Relaxed crystal structures

In2CTe (I-42d), relaxed in r2SCAN:
{"group": "I-42d", "cell": {"a": 5.969, "c": 10.954}, "sites": [["In", "8d", 0.1431, 0.25, 0.125], ["C", "4a", 0, 0, 0], ["Te", "4b", 0, 0, 0.5]]}
